Relaxed structures from a DFT study of CCHCHO adsorbed on Ru(0001)

They can include metastable forms and reference structures, such as a clean host or a free molecule. Learned potentials proposed many of the starting structures, and made any amorphous part.

A slab (C3H2ORu64), relaxed in rev-vdW-DF2 with the first 32 atoms held:
70
Lattice="10.8425 0 0 -5.4212 9.3898 0 0 0 22.5" pbc="T T F"
Ru 0 1.565 6
Ru 2.711 1.565 6
Ru 5.421 1.565 6
Ru 8.132 1.565 6
Ru -1.355 3.912 6
Ru 1.355 3.912 6
Ru 4.066 3.912 6
Ru 6.777 3.912 6
Ru -2.711 6.26 6
Ru 0 6.26 6
Ru 2.711 6.26 6
Ru 5.421 6.26 6
Ru -4.066 8.607 6
Ru -1.355 8.607 6
Ru 1.355 8.607 6
Ru 4.066 8.607 6
Ru 1.355 0.783 8.138
Ru 4.066 0.783 8.138
Ru 6.777 0.783 8.138
Ru 9.487 0.783 8.138
Ru 0 3.13 8.138
Ru 2.711 3.13 8.138
Ru 5.421 3.13 8.138
Ru 8.132 3.13 8.138
Ru -1.355 5.477 8.138
Ru 1.355 5.477 8.138
Ru 4.066 5.477 8.138
Ru 6.777 5.477 8.138
Ru -2.711 7.825 8.138
Ru 0 7.825 8.138
Ru 2.711 7.825 8.138
Ru 5.421 7.825 8.138
Ru 0.008 1.557 10.261
Ru 2.71 1.565 10.273
Ru 5.43 1.561 10.267
Ru 8.148 1.56 10.272
Ru -1.345 3.898 10.271
Ru 1.359 3.899 10.274
Ru 4.078 3.911 10.267
Ru 6.777 3.91 10.268
Ru 5.428 6.249 10.267
Ru -2.697 6.252 10.28
Ru 0.006 6.255 10.261
Ru 2.712 6.255 10.278
Ru -4.063 8.607 10.275
Ru -1.347 8.603 10.268
Ru 1.361 8.604 10.267
Ru 4.075 8.609 10.277
Ru 4.052 0.784 12.334
Ru 6.792 0.782 12.335
Ru 5.422 3.114 12.329
Ru 8.075 3.147 12.323
Ru 2.77 3.154 12.327
Ru -1.378 5.479 12.331
Ru 1.387 5.487 12.327
Ru 4.065 5.475 12.327
Ru 6.785 5.477 12.327
Ru -2.719 7.84 12.333
Ru 0.003 7.83 12.327
Ru 2.72 7.835 12.335
Ru 5.422 7.782 12.33
Ru 1.435 0.729 12.391
Ru 9.41 0.728 12.396
Ru 0.002 3.221 12.443
C 0.016 1.512 13.575
O -0.083 3.978 14.373
C -0.053 1.738 14.983
C -0.105 3.071 15.324
H -0.056 0.93 15.716
H -0.16 3.45 16.352

A slab (C3H2ORu64), relaxed in rev-vdW-DF2 with the first 32 atoms held:
70
Lattice="10.8425 0 0 -5.4212 9.3898 0 0 0 22.5" pbc="T T F"
Ru 0 1.565 6
Ru 2.711 1.565 6
Ru 5.421 1.565 6
Ru 8.132 1.565 6
Ru -1.355 3.912 6
Ru 1.355 3.912 6
Ru 4.066 3.912 6
Ru 6.777 3.912 6
Ru -2.711 6.26 6
Ru 0 6.26 6
Ru 2.711 6.26 6
Ru 5.421 6.26 6
Ru -4.066 8.607 6
Ru -1.355 8.607 6
Ru 1.355 8.607 6
Ru 4.066 8.607 6
Ru 1.355 0.783 8.138
Ru 4.066 0.783 8.138
Ru 6.777 0.783 8.138
Ru 9.487 0.783 8.138
Ru 0 3.13 8.138
Ru 2.711 3.13 8.138
Ru 5.421 3.13 8.138
Ru 8.132 3.13 8.138
Ru -1.355 5.477 8.138
Ru 1.355 5.477 8.138
Ru 4.066 5.477 8.138
Ru 6.777 5.477 8.138
Ru -2.711 7.825 8.138
Ru 0 7.825 8.138
Ru 2.711 7.825 8.138
Ru 5.421 7.825 8.138
Ru 2.722 6.257 10.244
Ru 0.005 1.563 10.265
Ru 2.72 1.553 10.275
Ru 5.426 1.559 10.264
Ru 8.135 1.559 10.27
Ru -1.349 3.91 10.27
Ru 1.359 3.902 10.273
Ru 4.067 3.92 10.274
Ru 6.778 3.908 10.268
Ru -2.7 6.257 10.268
Ru 0.007 6.261 10.28
Ru 5.415 6.257 10.279
Ru -4.048 8.606 10.275
Ru -1.356 8.605 10.272
Ru 1.363 8.602 10.271
Ru 4.074 8.598 10.268
Ru 1.356 0.787 12.328
Ru 4.07 0.802 12.325
Ru 6.801 0.786 12.329
Ru 9.489 0.772 12.334
Ru -0.008 3.103 12.33
Ru 2.715 3.075 12.328
Ru 5.405 3.149 12.337
Ru 8.128 3.127 12.328
Ru -1.383 5.451 12.325
Ru 6.762 5.478 12.336
Ru -2.724 7.814 12.326
Ru 5.468 7.844 12.329
Ru 1.288 5.415 12.376
Ru 4.131 5.436 12.418
Ru -0.007 7.83 12.391
Ru 2.724 7.931 12.382
C 2.72 6.322 13.547
O 0.11 7.604 14.467
C 1.813 5.879 14.571
C 0.69 6.626 15.036
H 2.111 5.044 15.214
H 0.266 6.329 16.013

A slab (C3H2ORu64), relaxed in rev-vdW-DF2 with the first 32 atoms held:
70
Lattice="10.8425 0 0 -5.4212 9.3898 0 0 0 22.5" pbc="T T F"
Ru 0 1.565 6
Ru 2.711 1.565 6
Ru 5.421 1.565 6
Ru 8.132 1.565 6
Ru -1.355 3.912 6
Ru 1.355 3.912 6
Ru 4.066 3.912 6
Ru 6.777 3.912 6
Ru -2.711 6.26 6
Ru 0 6.26 6
Ru 2.711 6.26 6
Ru 5.421 6.26 6
Ru -4.066 8.607 6
Ru -1.355 8.607 6
Ru 1.355 8.607 6
Ru 4.066 8.607 6
Ru 1.355 0.783 8.138
Ru 4.066 0.783 8.138
Ru 6.777 0.783 8.138
Ru 9.487 0.783 8.138
Ru 0 3.13 8.138
Ru 2.711 3.13 8.138
Ru 5.421 3.13 8.138
Ru 8.132 3.13 8.138
Ru -1.355 5.477 8.138
Ru 1.355 5.477 8.138
Ru 4.066 5.477 8.138
Ru 6.777 5.477 8.138
Ru -2.711 7.825 8.138
Ru 0 7.825 8.138
Ru 2.711 7.825 8.138
Ru 5.421 7.825 8.138
Ru 6.787 3.893 10.237
Ru 0.004 1.562 10.269
Ru 2.717 1.559 10.275
Ru 5.431 1.563 10.264
Ru 8.133 1.57 10.285
Ru -1.361 3.902 10.278
Ru 1.363 3.908 10.269
Ru 4.076 3.896 10.284
Ru -2.69 6.265 10.252
Ru 0.016 6.254 10.272
Ru 2.707 6.26 10.266
Ru 5.421 6.27 10.251
Ru -4.068 8.605 10.272
Ru -1.35 8.603 10.272
Ru 1.364 8.589 10.278
Ru 4.08 8.601 10.276
Ru 6.779 0.731 12.329
Ru 1.362 0.794 12.328
Ru 4.077 0.788 12.335
Ru 9.474 0.806 12.334
Ru -0.025 3.131 12.338
Ru 2.72 3.107 12.337
Ru -1.31 5.499 12.322
Ru 1.355 5.468 12.329
Ru 4.04 5.463 12.348
Ru 6.799 5.514 12.32
Ru -2.68 7.837 12.32
Ru -0.003 7.811 12.332
Ru 2.691 7.833 12.328
Ru 5.347 3.068 12.402
Ru 8.183 3.095 12.44
Ru 5.422 7.826 12.407
C 6.723 3.886 13.622
H 4.466 5.423 14.212
C 5.515 5.971 14.173
C 6.642 5.074 14.432
O 5.515 7.253 14.44
H 7.434 5.401 15.114

A slab (C3H2ORu64), relaxed in rev-vdW-DF2 with the first 32 atoms held:
70
Lattice="10.8425 0 0 -5.4212 9.3898 0 0 0 22.5" pbc="T T F"
Ru 0 1.565 6
Ru 2.711 1.565 6
Ru 5.421 1.565 6
Ru 8.132 1.565 6
Ru -1.355 3.912 6
Ru 1.355 3.912 6
Ru 4.066 3.912 6
Ru 6.777 3.912 6
Ru -2.711 6.26 6
Ru 0 6.26 6
Ru 2.711 6.26 6
Ru 5.421 6.26 6
Ru -4.066 8.607 6
Ru -1.355 8.607 6
Ru 1.355 8.607 6
Ru 4.066 8.607 6
Ru 1.355 0.783 8.138
Ru 4.066 0.783 8.138
Ru 6.777 0.783 8.138
Ru 9.487 0.783 8.138
Ru 0 3.13 8.138
Ru 2.711 3.13 8.138
Ru 5.421 3.13 8.138
Ru 8.132 3.13 8.138
Ru -1.355 5.477 8.138
Ru 1.355 5.477 8.138
Ru 4.066 5.477 8.138
Ru 6.777 5.477 8.138
Ru -2.711 7.825 8.138
Ru 0 7.825 8.138
Ru 2.711 7.825 8.138
Ru 5.421 7.825 8.138
Ru 0.009 1.557 10.244
Ru 2.705 1.56 10.274
Ru 5.429 1.564 10.265
Ru 8.14 1.561 10.271
Ru -1.352 3.905 10.28
Ru 1.366 3.914 10.273
Ru 4.081 3.91 10.275
Ru 6.778 3.914 10.272
Ru 5.431 6.245 10.275
Ru -2.703 6.252 10.268
Ru 0.006 6.255 10.27
Ru 2.714 6.256 10.265
Ru -4.067 8.614 10.279
Ru -1.351 8.608 10.268
Ru 1.362 8.608 10.27
Ru 4.078 8.605 10.268
Ru 4.041 0.787 12.338
Ru 6.785 0.76 12.329
Ru 5.407 3.117 12.325
Ru 2.76 3.154 12.328
Ru -1.346 5.514 12.324
Ru 1.374 5.498 12.33
Ru 4.062 5.475 12.328
Ru 6.779 5.494 12.326
Ru -2.718 7.837 12.336
Ru 0.001 7.83 12.328
Ru 2.72 7.829 12.335
Ru 5.428 7.775 12.329
Ru 1.423 0.747 12.418
Ru 9.402 0.718 12.383
Ru 8.124 3.133 12.391
Ru 0.021 3.22 12.376
C -0.049 1.525 13.546
O 8.373 3.136 14.468
C -0.121 2.532 14.572
C -1.333 3.125 15.039
H 0.75 2.693 15.215
H -1.29 3.638 16.017
